Relaxed crystal structures

Mg14FeCrO16 (Pmmm), relaxed in r2SCAN+U:
{"group": "Pmmm", "cell": {"a": 4.196, "b": 8.417, "c": 8.572}, "sites": [["Mg", "1a", 0, 0, 0], ["Mg", "1e", 0, 0.5, 0], ["Mg", "2o", 0.5, 0.2503, 0], ["Mg", "2p", 0.5, 0.2521, 0.5], ["Mg", "2s", 0.5, 0, 0.2469], ["Mg", "2t", 0.5, 0.5, 0.2457], ["Mg", "4u", 0, 0.2511, 0.2476], ["Fe", "1c", 0, 0, 0.5], ["Cr", "1g", 0, 0.5, 0.5], ["O", "1b", 0.5, 0, 0], ["O", "1d", 0.5, 0, 0.5], ["O", "1f", 0.5, 0.5, 0], ["O", "1h", 0.5, 0.5, 0.5], ["O", "2m", 0, 0.2474, 0], ["O", "2n", 0, 0.2562, 0.5], ["O", "2q", 0, 0, 0.2452], ["O", "2r", 0, 0.5, 0.2346], ["O", "4v", 0.5, 0.2495, 0.2515]]}

Li3Mg12FeO16 (Im-3m), relaxed in r2SCAN+U:
{"group": "Im-3m", "cell": {"a": 8.359}, "sites": [["Fe", "2a", 0, 0, 0], ["Li", "6b", 0, 0.5, 0.5], ["Mg", "24h", 0, 0.2567, 0.2567], ["O", "12e", 0.2256, 0, 0], ["O", "12d", 0.25, 0, 0.5], ["O", "8c", 0.25, 0.25, 0.25]]}

Li3Zn2FeO6 (C2/m), relaxed in r2SCAN+U:
{"group": "C2/m", "cell": {"a": 5.105, "b": 8.852, "c": 5.049, "beta": 109.76}, "sites": [["Fe", "2a", 0, 0, 0], ["Zn", "4g", 0, 0.332, 0], ["Li", "4h", 0, 0.1542, 0.5], ["Li", "2d", 0, 0.5, 0.5], ["O", "8j", 0.2258, 0.1506, 0.232], ["O", "4i", 0.7715, 0, 0.2223]]}

CaFeO4 (I41/amd), relaxed in r2SCAN+U:
{"group": "I4_1/amd", "origin": 2, "cell": {"a": 7.245, "c": 6.194}, "sites": [["Ca", "4a", 0, 0.75, 0.125], ["Fe", "4b", 0, 0.25, 0.375], ["O", "16h", 0, 0.4279, 0.2116]]}

Li3Mg2FeO6 (C2/m), relaxed in r2SCAN+U:
{"group": "C2/m", "cell": {"a": 5.039, "b": 8.761, "c": 5.035, "beta": 109.15}, "sites": [["Fe", "2a", 0, 0, 0], ["Mg", "4g", 0, 0.3326, 0], ["Li", "4h", 0, 0.1521, 0.5], ["Li", "2d", 0, 0.5, 0.5], ["O", "8j", 0.227, 0.1529, 0.2276], ["O", "4i", 0.7656, 0, 0.2221]]}

FeTi3O8 (Immm), relaxed in r2SCAN+U:
{"group": "Immm", "cell": {"a": 6.564, "b": 6.494, "c": 5.842}, "sites": [["Fe", "2a", 0, 0, 0], ["Ti", "2c", 0.5, 0.5, 0], ["Ti", "4j", 0.5, 0, 0.2498], ["O", "4e", 0.3114, 0, 0], ["O", "4f", 0.1982, 0.5, 0], ["O", "8l", 0, 0.1911, 0.2418]]}

FeTi4Ge3O16 (Pmmm), relaxed in r2SCAN+U:
{"group": "Pmmm", "cell": {"a": 6.412, "b": 6.435, "c": 5.819}, "sites": [["Fe", "1a", 0, 0, 0], ["Ge", "1c", 0, 0, 0.5], ["Ge", "1f", 0.5, 0.5, 0], ["Ge", "1h", 0.5, 0.5, 0.5], ["Ti", "2s", 0.5, 0, 0.2491], ["Ti", "2r", 0, 0.5, 0.2497], ["O", "2i", 0.3068, 0, 0], ["O", "2j", 0.2987, 0, 0.5], ["O", "2k", 0.1995, 0.5, 0], ["O", "2l", 0.1999, 0.5, 0.5], ["O", "4u", 0, 0.1913, 0.2551], ["O", "4v", 0.5, 0.3111, 0.2503]]}

FeTi5Sn2O16 (Pmmm), relaxed in r2SCAN+U:
{"group": "Pmmm", "cell": {"a": 6.608, "b": 6.557, "c": 6.009}, "sites": [["Fe", "1a", 0, 0, 0], ["Sn", "1c", 0, 0, 0.5], ["Sn", "1f", 0.5, 0.5, 0], ["Ti", "1h", 0.5, 0.5, 0.5], ["Ti", "2s", 0.5, 0, 0.2455], ["Ti", "2r", 0, 0.5, 0.2482], ["O", "2i", 0.3126, 0, 0], ["O", "2j", 0.3081, 0, 0.5], ["O", "2k", 0.1892, 0.5, 0], ["O", "2l", 0.1905, 0.5, 0.5], ["O", "4u", 0, 0.196, 0.2321], ["O", "4v", 0.5, 0.3019, 0.2616]]}

FeTi6GeO16 (Pmmn), relaxed in r2SCAN+U:
{"group": "Pmmn", "origin": 2, "cell": {"a": 6.466, "b": 5.875, "c": 12.99}, "sites": [["Fe", "2a", 0.25, 0.25, 0.1256], ["Ge", "2a", 0.25, 0.25, 0.6248], ["Ti", "2b", 0.25, 0.75, 0.1272], ["Ti", "2b", 0.25, 0.75, 0.6234], ["Ti", "4e", 0.25, 0.001, 0.3764], ["Ti", "4e", 0.25, -0.0021, 0.8738], ["O", "2a", 0.25, 0.25, 0.2828], ["O", "2a", 0.25, 0.25, 0.9665], ["O", "2a", 0.25, 0.25, 0.4768], ["O", "2a", 0.25, 0.25, 0.7734], ["O", "2b", 0.25, 0.75, 0.2762], ["O", "2b", 0.25, 0.75, 0.9726], ["O", "2b", 0.25, 0.75, 0.4743], ["O", "2b", 0.25, 0.75, 0.7762], ["O", "8g", 0.4409, 0.4915, 0.1248], ["O", "8g", 0.4427, 0.4916, 0.6251]]}

FeTi5Sn2O16 (C2/m), relaxed in r2SCAN+U:
{"group": "C2/m", "cell": {"a": 9.313, "b": 12.029, "c": 4.65, "beta": 89.61}, "sites": [["Fe", "2a", 0, 0, 0], ["Sn", "4g", 0, 0.2478, 0], ["Ti", "2b", 0, 0.5, 0], ["Ti", "8j", 0.2513, 0.1213, 0.4965], ["O", "4i", 0.1593, 0, 0.3137], ["O", "4i", 0.6501, 0, 0.3024], ["O", "8j", 0.156, 0.2485, 0.3117], ["O", "8j", 0.0977, 0.1145, 0.806], ["O", "8j", 0.0987, 0.3791, 0.7998]]}

FeTi5Sn2O16 (C2/m), relaxed in r2SCAN+U:
{"group": "C2/m", "cell": {"a": 9.32, "b": 6.005, "c": 9.308, "beta": 89.5}, "sites": [["Fe", "2a", 0, 0, 0], ["Sn", "2b", 0, 0.5, 0], ["Sn", "2c", 0, 0, 0.5], ["Ti", "2d", 0, 0.5, 0.5], ["Ti", "8j", 0.2502, 0.2491, 0.2507], ["O", "4i", 0.1646, 0, 0.1555], ["O", "4i", 0.6568, 0, 0.1545], ["O", "4i", 0.1529, 0, 0.6547], ["O", "4i", 0.6479, 0, 0.6546], ["O", "8j", 0.0945, 0.2311, 0.9017], ["O", "8j", 0.102, 0.2608, 0.4008]]}

FeTi4Sn3O16 (C2/m), relaxed in r2SCAN+U:
{"group": "C2/m", "cell": {"a": 9.363, "b": 6.059, "c": 10.413, "beta": 116.14}, "sites": [["Fe", "2a", 0, 0, 0], ["Sn", "2b", 0, 0.5, 0], ["Sn", "4i", 0.2468, 0, 0.5008], ["Ti", "8j", 0.3739, 0.2486, 0.2473], ["O", "4i", 0.2422, 0, 0.1517], ["O", "4i", 0.7328, 0, 0.1543], ["O", "4i", 0.4787, 0, 0.6621], ["O", "4i", 0.0154, 0, 0.3446], ["O", "8j", 0.0454, 0.2308, 0.9027], ["O", "8j", 0.3031, 0.2459, 0.398]]}

FeSc4V3O16 (P-4m2), relaxed in r2SCAN+U:
{"group": "P-4m2", "cell": {"a": 6.764, "c": 6.135}, "sites": [["Fe", "1a", 0, 0, 0], ["V", "1c", 0.5, 0.5, 0.5], ["V", "2g", 0, 0.5, 0.2514], ["Sc", "1d", 0, 0, 0.5], ["Sc", "1b", 0.5, 0.5, 0], ["Sc", "2g", 0, 0.5, 0.7549], ["O", "4j", 0.1828, 0, 0.1914], ["O", "4k", 0.307, 0.5, 0.6783], ["O", "4j", 0.3094, 0, 0.5696], ["O", "4k", 0.1919, 0.5, 0.0696]]}

FeTi4Sn3O16 (C2/m), relaxed in r2SCAN+U:
{"group": "C2/m", "cell": {"a": 9.371, "b": 12.118, "c": 4.677, "beta": 89.52}, "sites": [["Fe", "2a", 0, 0, 0], ["Sn", "4g", 0, 0.2452, 0], ["Sn", "2b", 0, 0.5, 0], ["Ti", "8j", 0.2488, 0.1223, 0.4921], ["O", "4i", 0.1606, 0, 0.3093], ["O", "4i", 0.6527, 0, 0.3147], ["O", "8j", 0.1558, 0.2485, 0.3125], ["O", "8j", 0.0963, 0.1136, 0.8039], ["O", "8j", 0.1017, 0.3727, 0.7987]]}

FeTi4Sn3O16 (Cmmm), relaxed in r2SCAN+U:
{"group": "Cmmm", "cell": {"a": 6.616, "b": 6.589, "c": 12.172}, "sites": [["Fe", "2a", 0, 0, 0], ["Ti", "4l", 0, 0.5, 0.1163], ["Ti", "4k", 0, 0, 0.239], ["Sn", "4l", 0, 0.5, 0.3672], ["Sn", "2d", 0, 0, 0.5], ["O", "4g", 0.3104, 0, 0], ["O", "8n", 0, 0.1904, 0.1166], ["O", "8o", 0.3004, 0, 0.237], ["O", "8n", 0, 0.1908, 0.3648], ["O", "4h", 0.3059, 0, 0.5]]}
